Relaxed crystal structures

Sc4IrTe (Pnma), relaxed in r2SCAN+rVV10:
{"group": "Pnma", "cell": {"a": 7.5, "b": 3.822, "c": 17.981}, "sites": [["Sc", "4c", 0.0016, 0.25, 0.0669], ["Sc", "4c", 0.0436, 0.25, 0.7893], ["Sc", "4c", 0.1367, 0.25, 0.5476], ["Sc", "4c", 0.1457, 0.25, 0.3526], ["Ir", "4c", 0.2548, 0.25, 0.9484], ["Te", "4c", 0.2622, 0.25, 0.1908]]}

Sc4CoTe (Pnma), relaxed in r2SCAN+rVV10:
{"group": "Pnma", "cell": {"a": 7.519, "b": 3.715, "c": 17.754}, "sites": [["Sc", "4c", -0.003, 0.25, 0.0655], ["Sc", "4c", 0.0446, 0.25, 0.7894], ["Sc", "4c", 0.1397, 0.25, 0.5465], ["Sc", "4c", 0.1458, 0.25, 0.3563], ["Co", "4c", 0.2539, 0.25, 0.9486], ["Te", "4c", 0.2616, 0.25, 0.1895]]}

Pd2GaTe (P21/c), relaxed in r2SCAN+rVV10:
{"group": "P2_1/c", "cell": {"a": 7.696, "b": 6.661, "c": 5.911, "beta": 98.99}, "sites": [["Pd", "4e", 0.1061, 0.1932, 0.0117], ["Pd", "4e", 0.3057, 0.6994, 0.5744], ["Ga", "4e", 0.1029, 0.5602, 0.8322], ["Te", "4e", 0.3573, 0.0671, 0.7567]]}

Pd2GaTe (Pmmn), relaxed in r2SCAN+rVV10:
{"group": "Pmmn", "origin": 2, "cell": {"a": 4.066, "b": 5.718, "c": 6.443}, "sites": [["Pd", "4e", 0.25, 0.5077, 0.2173], ["Ga", "2a", 0.25, 0.25, 0.8997], ["Te", "2b", 0.25, 0.75, 0.5979]]}

Pd2GaSe (P21/m), no spin, relaxed in r2SCAN+rVV10:
{"group": "P2_1/m", "cell": {"a": 5.683, "b": 3.82, "c": 6.266, "beta": 89.26}, "sites": [["Pd", "2e", 0.0047, 0.25, 0.2247], ["Pd", "2e", 0.5136, 0.25, 0.3026], ["Ga", "2e", 0.2051, 0.25, 0.5886], ["Se", "2e", 0.7165, 0.25, 0.9086]]}
